Relaxed structures from a DFT study of these cases:
- an O vacancy near the interface of amorphous Al2O3 on amorphous InGaZn4O7
- an O vacancy with 2 N in place of 2 O beside it near the interface of amorphous Al2O3 on amorphous InGaZn4O7

They can include metastable forms and reference structures, such as a clean host or a free molecule. Learned potentials proposed many of the starting structures, and made any amorphous part.

A periodic cell (Al52Ga11In11N2O152Zn44, charge +3, net moment 1 μB), relaxed in r2SCAN:
272
Lattice="11 0 0 0 11 0 0 0 25.5228" pbc="T T T"
Al 3.648 1.338 0.05
Zn 3.563 4.372 0.087
Zn 0.581 1.319 0.244
O 5.535 3.921 0.203
O 8.56 7.711 0.183
Al 10.698 4.55 0.364
Zn 2.24 6.987 0.431
Zn 5.098 8.641 0.412
Ga 6.664 0.481 0.543
Zn 10.51 7.876 0.474
O 7.009 9.707 0.609
In 7.558 5.789 0.705
O 3.218 8.84 0.809
Zn 8.631 2.315 1.449
O 6.023 7.182 1.442
O 2.993 5.586 1.452
O 3.939 1.891 1.707
O 10.435 1.555 1.848
O 6.873 1.37 2.142
O 7.753 3.973 2.106
O 0.887 7.59 2.09
In 7.748 8.432 2.149
O 10.855 4.452 2.158
In 5.698 3.18 2.293
Zn 4.469 6.506 2.381
Zn 1.349 5.681 2.585
O 8.72 6.596 2.587
Zn 2.367 8.899 2.648
Zn 10.72 10.887 2.799
O 9.545 9.357 2.972
O 1.68 10.688 3.036
Ga 3.059 0.956 3.06
Zn 0.342 2.768 3.186
O 4.898 4.87 3.331
Zn 10.492 7.672 3.511
O 3.814 7.901 3.613
In 8.95 4.814 3.657
O 6.965 9.565 3.687
Zn 6.342 0.57 3.826
O 2.163 2.425 3.842
O 4.424 10.961 3.785
O 5.404 2.474 4.443
O 1.958 5.468 4.446
Zn 5.23 8.998 4.439
In 3.444 3.861 4.648
Ga 8.677 10.016 4.618
O 10.21 3.374 4.734
O 10.312 0.171 4.801
Zn 5.75 5.794 4.825
O 0.967 8.397 4.801
O 9.956 6.336 5.057
Zn 2.632 7.294 5.059
Zn 1.092 10.355 5.175
O 7.686 0.451 5.343
O 7.564 5.024 5.285
Zn 4.383 0.67 5.633
O 6.379 7.414 5.573
In 0.382 4.867 5.742
Zn 9.431 1.609 5.864
Ga 8.152 6.885 5.917
O 8.943 8.671 5.858
O 2.52 0.343 6.124
O 4.656 4.695 6.086
In 6.453 3.287 6.169
O 5.007 9.815 6.217
In 10.814 8.019 6.55
O 1.837 3.644 6.675
Zn 1.51 1.732 6.841
O 3.318 7.74 6.798
Zn 6.66 10.79 6.877
O 5.469 1.484 7.097
O 8.198 2.477 7.131
Zn 5.408 8.164 7.215
Zn 2.984 9.67 7.289
O 0.589 6.229 7.423
O 0.891 9.554 7.386
O 10.748 1.558 7.544
O 8.685 6.863 7.751
Zn 4.671 5.153 7.949
O 6.225 4.047 8.236
Zn 2.371 6.877 8.182
O 6.769 9.573 8.373
Zn 4.209 1.24 8.542
Zn 9.685 2.889 8.467
Ga 1.95 3.883 8.521
O 5.577 6.78 8.547
Zn 0.114 10.892 8.506
Zn 6.929 2.298 8.706
Zn 7.275 5.657 8.767
Zn 10.223 5.771 8.849
O 3.848 10.364 8.929
O 2.618 2.229 8.972
O 3.099 5.187 9.106
In 8.342 8.475 9.182
O 8.793 4.497 9.251
O 0.391 4.072 9.447
O 9.545 10.165 9.565
O 2.344 7.79 9.828
O 5.666 1.406 9.95
Zn 5.665 10.226 9.958
O 8.556 2.061 10.075
O 1.153 0.051 10.186
O 10.313 7.176 10.206
Zn 5.545 7.324 10.39
O 7.513 7.041 10.472
Ga 8.507 0.335 10.658
In 2.828 9.685 10.678
Ga 8.389 3.766 10.924
Ga 0.974 7.344 10.905
In 2.095 1.774 10.96
Zn 3.478 5.243 11.049
O 4.736 8.896 11.195
Zn 10.785 10.036 11.196
O 7.21 10.217 11.175
Ga 5.398 2.481 11.387
O 6.632 3.868 11.419
Zn 0.342 4.438 11.382
O 3.733 3.334 11.652
Zn 8.948 6.896 11.81
O 3.306 0.397 11.933
O 9.524 4.913 11.856
O 1.081 8.857 11.948
O 1.617 5.877 11.984
O 4.908 6.169 11.954
O 9.636 0.286 12.143
O 0.628 2.665 12.174
Zn 6.4 5.275 12.783
O 9.299 8.516 12.803
Zn 4.721 7.932 12.899
Zn 7.697 9.57 12.927
Ga 10.129 1.79 12.995
O 5.609 1.553 13.059
O 8.548 2.757 13.19
Al 4.014 0.733 13.488
Zn 10.982 8.82 13.621
Zn 4.011 3.713 13.681
Al 1.917 6.462 13.697
O 2.974 7.861 13.704
Zn 9.278 4.66 13.797
O 7.915 6.051 13.774
O 6.299 8.366 14.023
Ga 7.007 2.258 14.114
Zn 1.407 2.772 14.203
O 3.179 2.046 14.291
O 6.061 3.925 14.325
O 4.146 10.204 14.432
O 0.001 1.445 14.524
O 10.966 4.197 14.519
N 3.03 5.219 14.495
O 0.438 7.034 14.493
O 7.113 10.732 14.462
O 1.226 9.901 14.693
Al 2.77 9.101 14.915
Al 7.338 7.243 14.98
Al 5.73 9.804 15.179
Al 0.262 0.085 15.548
O 9.652 10.398 15.74
Al 8.079 0.154 15.836
N 3.361 5.46 15.799
O 7.788 1.862 15.85
Al 6.113 4.521 16.021
Al 10.503 7.165 15.951
O 8.796 7.825 15.965
O 6.308 6.279 16.074
Al 10.995 4.057 16.241
O 1.617 3.208 16.399
O 4.884 3.234 16.537
O 2.898 8.374 16.509
O 5.459 0.164 16.573
O 6.063 8.738 16.578
Al 3.249 3.872 16.694
O 10.272 5.639 16.776
O 7.639 4.215 16.877
O 0.761 0.518 17.107
O 0.054 8.431 17.056
Al 9.361 9.254 17.114
O 9.984 3.142 17.293
Al 5.059 1.655 17.395
Al 3.289 6.441 17.443
O 7.832 10.412 17.431
Al 8.164 2.591 17.489
Al 1.561 1.89 17.66
Al 8.754 5.318 17.7
Al 6.26 7.32 17.699
Al 1.698 8.687 17.798
O 3.314 1.516 17.938
Al 6.1 10.055 17.887
O 3.026 4.688 18.184
O 6.457 2.315 18.342
O 4.864 6.456 18.355
O 7.708 6.537 18.437
O 2.179 7.176 18.57
O 2.183 10.023 18.84
O 9.01 1.748 18.903
O 9.6 9.553 18.851
O 5.909 8.711 19.031
O 1.13 2.841 19.067
O 5.167 0.161 19.208
Al 10.278 3.077 19.194
Al 3.359 0.272 19.265
O 9.12 4.519 19.255
Al 9.231 0.153 19.538
Al 5.863 3.087 19.804
Al 2.511 4.114 19.788
O 6.433 4.723 20.064
O 1.041 5.28 20.101
Al 5.116 5.908 20.052
Al 10.019 8.49 20.148
O 4.052 3.041 20.17
Al 8.085 5.641 20.225
O 0.73 8.385 20.23
Al 1.947 6.936 20.343
O 10.82 0.301 20.424
O 9.188 7.049 20.453
Al 1.264 10.09 20.53
Al 5.041 8.599 20.582
O 7.845 10.84 20.604
O 3.523 5.547 20.657
O 2.574 0.328 20.841
Al 6.172 0.309 20.81
O 10.484 3.022 21.025
O 3.305 8.305 20.954
O 6.035 2.022 21.192
O 5.851 7.106 21.155
Al 0.477 4.404 21.491
O 5.344 9.977 21.613
O 9.571 9.21 21.705
Al 10.796 1.461 21.812
Al 4.411 2.562 21.907
O 2.138 3.788 21.962
O 8.373 5.547 22.061
O 1.823 6.629 22.157
Al 9.018 7.287 22.231
Al 8.419 10.454 22.33
O 1.026 10.023 22.437
Al 3.281 5.324 22.533
Al 2.429 0.285 22.644
O 9.268 1.109 22.605
O 4.05 1.105 22.808
O 4.731 4.066 22.818
Al 2.972 8.052 22.76
O 1.162 1.609 22.965
O 10.746 4.821 23.032
O 7.619 7.977 22.983
O 6.875 0.271 23.062
O 4.221 6.81 23.142
Al 5.981 7.204 23.1
O 10.441 7.472 23.291
O 7.538 3.362 23.421
Al 8.921 4.582 23.404
Al 10.647 9.285 23.435
Al 5.123 10.53 23.408
O 3.32 9.805 23.499
Al 7.907 1.648 23.604
Al 0.828 6.346 23.701
Al 1.693 3.249 23.788
Al 6.039 4.218 24.035
O 8.996 9.91 23.97
O 2.282 5.048 24.076
O 5.763 8.838 24.116
O 6.573 5.873 24.2
O 1.962 7.837 24.251
Al 7.705 8.863 24.594
O 3.098 2.731 24.731
Al 2.145 9.549 25.031
O 5.071 0.384 25.119
O 0.443 3.142 25.12
O 0.325 9.503 25.138
O 9.068 4.688 25.182
O 8.032 1.469 25.322
O 2.198 0.319 25.459
O 0.354 6.122 25.455

A periodic cell (Al52Ga11In11N2O152Zn44, charge +2), relaxed in r2SCAN:
272
Lattice="11 0 0 0 11 0 0 0 25.5228" pbc="T T T"
Al 3.64 1.335 0.058
Zn 3.566 4.383 0.087
Zn 0.576 1.324 0.242
O 5.536 3.927 0.2
O 8.547 7.708 0.18
Al 10.688 4.558 0.365
Zn 2.229 6.977 0.417
Zn 5.085 8.632 0.414
Ga 6.654 0.48 0.545
Zn 10.499 7.88 0.478
O 6.999 9.706 0.609
In 7.543 5.784 0.699
O 3.203 8.833 0.806
O 6.012 7.179 1.447
Zn 8.624 2.309 1.452
O 2.987 5.592 1.458
O 3.945 1.882 1.712
O 10.433 1.557 1.85
O 6.871 1.369 2.142
O 7.753 3.974 2.107
O 0.876 7.591 2.096
In 7.744 8.43 2.148
O 10.851 4.458 2.157
In 5.695 3.186 2.301
Zn 4.458 6.51 2.396
Zn 1.347 5.686 2.597
O 8.713 6.596 2.587
Zn 2.356 8.898 2.651
Zn 10.726 10.889 2.807
O 9.543 9.36 2.964
O 1.68 10.688 3.039
Ga 3.054 0.958 3.068
Zn 0.344 2.773 3.188
O 4.888 4.876 3.345
Zn 10.49 7.681 3.532
O 3.801 7.906 3.625
In 8.954 4.817 3.66
O 6.959 9.57 3.679
Zn 6.335 0.587 3.839
O 2.169 2.437 3.833
O 4.42 10.969 3.797
O 5.429 2.487 4.431
Zn 5.234 8.992 4.441
O 1.956 5.468 4.457
Ga 8.669 10.018 4.612
O 10.213 3.374 4.733
In 3.44 3.861 4.676
O 10.303 0.171 4.8
Zn 5.746 5.788 4.843
O 0.954 8.393 4.824
O 9.962 6.323 5.062
Zn 2.622 7.297 5.08
Zn 1.063 10.35 5.222
O 7.682 0.448 5.345
O 7.568 5.028 5.289
Zn 4.366 0.642 5.649
O 6.379 7.413 5.578
In 0.386 4.854 5.764
O 8.947 8.663 5.834
Zn 9.448 1.605 5.877
Ga 8.153 6.884 5.923
O 2.507 0.333 6.14
O 4.661 4.688 6.109
In 6.462 3.28 6.174
O 5.012 9.802 6.215
In 10.799 7.994 6.583
O 1.851 3.642 6.695
O 3.31 7.73 6.822
Zn 1.554 1.721 6.95
Zn 6.655 10.794 6.881
O 5.459 1.485 7.075
O 8.215 2.481 7.126
Zn 5.402 8.163 7.226
Zn 2.965 9.655 7.303
O 0.606 6.213 7.44
O 0.868 9.555 7.386
O 10.753 1.548 7.556
O 8.733 6.89 7.752
Zn 4.692 5.137 7.989
O 6.26 4.047 8.234
Zn 2.385 6.856 8.226
O 6.765 9.587 8.378
Zn 4.226 1.229 8.544
Zn 9.716 2.896 8.479
Ga 1.976 3.895 8.55
O 5.617 6.775 8.542
Zn 0.113 10.885 8.541
Zn 6.971 2.304 8.713
Zn 7.315 5.655 8.785
O 2.609 2.203 8.943
Zn 10.278 5.77 8.917
O 3.857 10.353 8.914
O 3.135 5.173 9.156
In 8.338 8.494 9.176
O 8.826 4.5 9.263
O 0.42 4.064 9.483
O 9.553 10.152 9.585
O 5.69 1.401 9.921
O 2.38 7.759 9.868
Zn 5.684 10.236 9.986
O 8.578 2.06 10.057
O 1.152 0.043 10.203
O 10.418 7.158 10.267
Zn 5.557 7.311 10.39
O 7.549 7.054 10.464
Ga 8.557 0.351 10.693
In 2.84 9.674 10.662
Ga 8.427 3.742 10.949
In 2.111 1.767 10.967
Ga 1.07 7.306 11.033
Zn 3.445 5.217 11.18
O 4.764 8.893 11.192
Zn 10.783 9.976 11.239
O 7.229 10.266 11.203
Ga 5.413 2.477 11.357
O 6.652 3.864 11.389
Zn 0.378 4.475 11.441
O 3.753 3.293 11.649
Zn 9.006 6.917 11.793
O 3.373 0.381 11.863
O 9.532 4.926 11.859
O 4.944 6.175 11.944
O 1.164 8.883 11.975
O 9.711 0.329 12.141
O 1.669 5.848 12.09
O 0.692 2.701 12.185
O 9.378 8.585 12.715
Zn 6.422 5.274 12.752
Zn 4.716 7.928 12.902
Zn 7.733 9.562 12.927
O 5.63 1.549 13.032
Ga 10.223 1.821 13.026
O 8.585 2.722 13.111
Al 4.037 0.667 13.442
Zn 0.058 8.762 13.631
O 7.899 6.104 13.749
Zn 4.227 3.54 13.768
Zn 9.217 4.698 13.795
O 3.007 7.741 13.756
Al 1.999 6.288 13.998
O 6.339 8.406 14.007
Ga 7.085 2.182 14.064
Zn 1.513 2.915 14.209
O 3.22 1.921 14.296
O 6.204 3.885 14.31
O 4.177 10.135 14.375
O 0.141 1.443 14.509
O 10.811 4.135 14.538
N 2.849 4.693 14.496
O 0.378 6.985 14.456
O 7.144 10.783 14.45
O 1.27 9.851 14.734
Al 2.811 9.034 14.921
Al 7.327 7.265 14.982
Al 5.754 9.834 15.161
Al 0.321 0.084 15.545
N 2.713 5.788 15.715
O 9.686 10.411 15.733
Al 8.123 0.174 15.835
O 7.832 1.88 15.833
Al 6.142 4.527 15.989
O 6.258 6.291 16.041
Al 10.508 7.138 15.95
O 8.794 7.833 15.96
Al 10.922 4.039 16.246
O 1.507 3.177 16.418
O 4.729 3.422 16.41
Al 3.02 4.108 16.397
O 5.431 0.222 16.539
O 2.955 8.419 16.56
O 6.075 8.778 16.564
O 10.233 5.634 16.8
O 7.614 4.227 16.898
O 0.058 8.418 17.05
O 0.747 0.508 17.136
Al 9.38 9.255 17.096
Al 4.936 1.785 17.206
O 9.924 3.143 17.333
Al 3.252 6.452 17.425
O 7.831 10.453 17.425
Al 8.119 2.591 17.489
Al 1.566 1.892 17.656
Al 8.735 5.319 17.726
Al 6.234 7.353 17.694
Al 1.7 8.697 17.791
O 3.306 1.486 17.924
Al 6.079 10.112 17.879
O 3.03 4.678 18.067
O 6.329 2.352 18.228
O 4.833 6.486 18.34
O 7.67 6.538 18.431
O 2.15 7.178 18.568
O 9.582 9.55 18.841
O 8.922 1.766 18.939
O 2.169 10.018 18.856
O 5.917 8.724 19.007
O 1.113 2.844 19.064
Al 10.241 3.078 19.201
O 5.154 0.105 19.253
Al 3.363 0.267 19.255
O 9.097 4.534 19.287
Al 9.194 0.153 19.522
Al 5.787 3.075 19.74
Al 2.494 4.124 19.656
O 6.391 4.705 20.038
Al 5.092 5.909 20.023
O 3.993 3.045 20.143
O 1.043 5.261 20.091
Al 10.001 8.491 20.142
Al 8.038 5.649 20.23
O 0.711 8.38 20.247
Al 1.938 6.931 20.334
O 10.79 0.301 20.411
O 9.148 7.06 20.449
Al 1.246 10.095 20.516
O 3.498 5.54 20.624
Al 5.04 8.606 20.556
O 7.823 10.829 20.608
O 2.556 0.337 20.833
Al 6.147 0.3 20.822
O 3.302 8.302 20.945
O 10.48 3.014 21.03
O 5.99 2.025 21.142
O 5.844 7.099 21.13
Al 0.501 4.38 21.487
O 5.345 9.951 21.636
O 9.558 9.211 21.706
Al 10.786 1.45 21.811
Al 4.368 2.572 21.878
O 2.138 3.778 22.02
O 8.347 5.553 22.065
O 1.815 6.621 22.15
Al 9.002 7.29 22.226
Al 8.402 10.454 22.325
O 1.008 10.032 22.429
Al 3.265 5.315 22.52
Al 2.416 0.288 22.632
O 9.256 1.105 22.606
Al 2.965 8.051 22.746
O 4.036 1.112 22.799
O 4.721 4.064 22.806
O 1.145 1.601 22.978
O 10.742 4.826 23.016
O 7.602 7.981 22.977
O 6.857 0.286 23.052
O 4.212 6.807 23.121
Al 5.967 7.204 23.084
O 10.427 7.473 23.285
O 7.532 3.364 23.415
Al 8.921 4.581 23.391
Al 10.631 9.287 23.426
Al 5.107 10.53 23.408
O 3.304 9.81 23.496
Al 7.899 1.65 23.602
Al 0.816 6.347 23.692
Al 1.69 3.253 23.8
Al 6.028 4.219 24.022
O 8.977 9.909 23.968
O 2.283 5.066 24.095
O 5.75 8.835 24.122
O 6.551 5.877 24.196
O 1.953 7.84 24.239
Al 7.688 8.859 24.592
O 3.088 2.733 24.751
Al 2.134 9.548 25.026
O 5.062 0.384 25.117
O 0.433 3.149 25.123
O 0.313 9.502 25.131
O 9.061 4.693 25.172
O 8.021 1.469 25.321
O 2.19 0.315 25.473
O 0.341 6.131 25.45

A periodic cell (Al52Ga11In11N2O152Zn44, charge +2), relaxed in r2SCAN:
272
Lattice="11 0 0 0 11 0 0 0 25.5228" pbc="T T T"
Al 3.617 1.341 0.033
Zn 3.525 4.36 0.054
Zn 0.555 1.325 0.226
O 5.492 3.889 0.19
O 8.557 7.737 0.188
Al 10.674 4.557 0.358
Zn 2.228 6.979 0.423
Zn 5.088 8.638 0.409
Ga 6.638 0.484 0.528
Zn 10.507 7.88 0.459
O 6.997 9.712 0.595
In 7.563 5.811 0.692
O 3.202 8.84 0.8
Zn 8.611 2.303 1.416
O 2.985 5.58 1.442
O 6.018 7.191 1.445
O 3.928 1.876 1.693
O 10.418 1.552 1.845
O 6.866 1.366 2.126
O 7.754 3.979 2.079
O 0.882 7.59 2.096
In 7.747 8.451 2.147
O 10.843 4.457 2.154
In 5.694 3.188 2.279
Zn 4.458 6.509 2.376
Zn 1.349 5.677 2.588
O 8.712 6.604 2.589
Zn 2.359 8.903 2.643
Zn 10.713 10.898 2.824
O 9.541 9.361 2.995
O 1.673 10.688 3.046
Ga 3.053 0.958 3.058
Zn 0.335 2.767 3.181
O 4.885 4.878 3.328
Zn 10.488 7.673 3.52
In 8.95 4.811 3.645
O 3.81 7.911 3.612
O 6.962 9.583 3.689
Zn 6.335 0.609 3.848
O 2.165 2.434 3.83
O 4.414 10.983 3.815
O 5.461 2.501 4.411
Zn 5.242 8.991 4.445
O 1.961 5.463 4.452
Ga 8.664 10.014 4.644
O 10.21 3.37 4.73
In 3.451 3.852 4.657
O 10.304 0.17 4.827
Zn 5.759 5.773 4.823
O 0.954 8.393 4.824
O 9.961 6.327 5.063
Zn 2.626 7.299 5.058
Zn 1.069 10.346 5.21
O 7.574 5.012 5.281
O 7.686 0.46 5.364
O 6.379 7.395 5.58
Zn 4.347 0.612 5.674
In 0.387 4.841 5.75
Zn 9.444 1.6 5.918
Ga 8.149 6.859 5.931
O 8.93 8.662 5.884
O 4.667 4.679 6.092
O 2.489 0.308 6.172
In 6.471 3.264 6.188
O 5.048 9.799 6.223
In 10.805 7.981 6.573
O 1.839 3.618 6.695
O 3.309 7.749 6.8
Zn 6.656 10.825 6.91
Zn 1.529 1.7 6.966
O 5.436 1.497 7.068
O 8.219 2.486 7.173
Zn 5.393 8.164 7.223
O 0.6 6.189 7.437
O 0.851 9.526 7.431
Zn 2.936 9.652 7.359
O 10.744 1.532 7.61
O 8.715 6.835 7.762
Zn 4.717 5.175 7.947
O 6.268 4.071 8.235
Zn 2.382 6.85 8.182
O 6.786 9.649 8.432
Ga 1.979 3.891 8.539
Zn 4.25 1.251 8.573
Zn 9.705 2.874 8.563
O 5.611 6.801 8.557
Zn 0.088 10.856 8.582
Zn 7 2.368 8.798
Zn 7.32 5.628 8.876
Zn 10.244 5.723 8.893
O 3.875 10.374 8.934
O 2.627 2.22 8.979
O 3.147 5.182 9.108
In 8.36 8.499 9.119
O 8.827 4.469 9.407
O 0.436 4.053 9.495
O 9.556 10.131 9.664
O 2.408 7.806 9.804
O 5.681 1.461 9.97
Zn 5.719 10.285 10.047
O 8.579 2.042 10.12
O 1.168 0.034 10.231
O 10.413 7.157 10.199
O 7.543 7.092 10.443
Zn 5.557 7.355 10.398
In 2.859 9.698 10.683
Ga 8.564 0.339 10.781
Ga 1.073 7.322 10.911
In 2.098 1.784 10.977
Ga 8.45 3.696 11.144
Zn 3.563 5.226 11.065
O 4.766 8.921 11.218
Zn 10.828 10.005 11.322
O 7.207 10.312 11.33
Ga 5.432 2.543 11.419
O 6.64 3.954 11.383
Zn 0.362 4.453 11.434
O 3.77 3.368 11.732
Zn 9.013 6.962 11.713
O 3.368 0.431 11.89
O 9.571 5.007 11.949
O 1.742 5.841 11.953
O 4.961 6.208 11.984
O 1.159 8.807 11.985
O 9.753 0.324 12.201
O 0.683 2.685 12.226
Zn 6.494 5.333 12.79
O 9.343 8.536 12.78
Zn 4.787 7.977 12.936
O 8.501 2.665 12.952
Zn 7.74 9.589 13.046
O 5.669 1.588 13.067
Ga 10.16 1.867 13.095
Al 4.083 0.767 13.439
Al 2.076 6.326 13.693
Zn 0.014 8.609 13.67
O 3.054 7.78 13.788
Zn 4.168 3.717 13.855
Zn 9.544 5.255 13.924
O 7.881 6.17 13.875
Ga 7.105 2.26 14.103
O 6.304 8.421 14.119
Zn 1.452 2.756 14.217
O 3.232 2.041 14.276
O 6.157 3.953 14.318
O 4.213 10.231 14.333
O 0.453 6.778 14.356
O 10.703 3.919 14.48
O 0.017 1.346 14.584
O 7.191 10.756 14.596
N 2.751 4.941 14.694
O 1.19 9.793 14.67
Al 2.828 9.166 14.86
Al 7.274 7.283 15.138
Al 5.741 9.882 15.248
Al 0.233 10.957 15.573
O 7.831 1.906 15.83
O 9.612 10.201 15.901
Al 8.109 0.165 16.036
Al 6.155 4.574 16.013
N 2.462 5.875 16.03
O 6.098 6.34 16.126
Al 0.675 6.615 16.121
Al 10.834 3.796 16.194
O 8.697 7.441 16.295
O 1.491 3.077 16.38
O 4.682 3.475 16.367
Al 2.944 4.078 16.433
O 3.128 8.807 16.511
O 5.381 0.252 16.582
O 6.329 8.897 16.652
O 7.733 4.347 16.789
O 10.483 5.469 16.762
O 0.371 8.179 16.959
Al 9.673 8.775 16.991
O 0.813 0.375 17.114
Al 4.905 1.846 17.21
O 9.944 2.862 17.297
Al 8.1 2.679 17.513
Al 8.788 5.64 17.52
Al 1.526 1.819 17.672
Al 3.35 6.23 17.704
Al 6.234 7.433 17.785
Al 1.937 8.814 17.762
O 7.736 10.948 17.768
O 3.288 1.528 17.937
Al 6.067 10.246 17.988
O 6.285 2.512 18.174
O 3.068 4.532 18.16
O 4.913 6.434 18.466
O 7.617 6.563 18.532
O 2.283 7.254 18.567
O 9.523 9.409 18.652
O 2.26 10.072 18.922
O 5.775 8.792 19.014
O 8.793 1.912 19.089
O 1.089 2.816 19.063
O 9.188 4.636 19.062
Al 8.954 0.136 19.233
Al 10.203 3.097 19.166
O 5.17 0.238 19.33
Al 3.387 0.384 19.332
Al 5.831 3.061 19.778
Al 2.506 4.047 19.791
O 6.464 4.671 20.112
O 1.08 5.31 20.057
Al 8.133 5.627 20.132
Al 5.182 5.875 20.145
Al 9.985 8.534 20.089
O 4.022 2.972 20.196
O 0.704 8.429 20.189
O 10.684 0.265 20.282
Al 1.909 6.995 20.339
O 9.248 7.037 20.423
Al 1.195 10.16 20.477
Al 4.976 8.609 20.585
O 7.793 10.746 20.56
O 3.561 5.497 20.66
Al 6.168 0.304 20.92
O 2.477 0.431 20.852
O 10.444 3.078 20.994
O 3.262 8.284 20.971
O 6.051 2.044 21.203
O 5.839 7.148 21.181
Al 0.461 4.445 21.445
O 5.272 9.959 21.644
Al 10.728 1.459 21.683
O 9.543 9.18 21.681
Al 4.423 2.548 21.92
O 2.102 3.8 21.936
O 8.383 5.542 22.009
O 1.798 6.623 22.144
Al 9.016 7.291 22.188
Al 8.43 10.465 22.256
O 0.958 10.066 22.4
O 9.226 1.12 22.537
Al 3.258 5.309 22.515
Al 2.356 0.316 22.635
O 4.014 1.096 22.81
O 4.709 4.053 22.835
Al 2.951 8.037 22.764
O 1.071 1.631 22.922
O 6.837 0.28 22.98
O 10.746 4.825 23.015
O 7.622 7.938 23.003
O 4.201 6.797 23.147
Al 5.967 7.208 23.101
O 10.424 7.476 23.285
O 7.526 3.372 23.415
Al 8.913 4.589 23.367
Al 10.618 9.291 23.406
Al 5.065 10.515 23.407
O 3.261 9.805 23.495
Al 7.882 1.649 23.554
Al 1.624 3.25 23.749
Al 0.803 6.342 23.691
O 8.967 9.934 23.926
Al 6.026 4.214 24.038
O 2.253 5.043 24.061
O 5.745 8.841 24.109
O 6.547 5.871 24.212
O 1.938 7.828 24.249
Al 7.702 8.87 24.573
O 3.026 2.718 24.713
Al 2.118 9.547 25.022
O 5.044 0.381 25.105
O 0.399 3.145 25.113
O 0.299 9.505 25.115
O 9.056 4.713 25.153
O 7.997 1.462 25.279
O 2.168 0.315 25.456
O 0.341 6.125 25.454
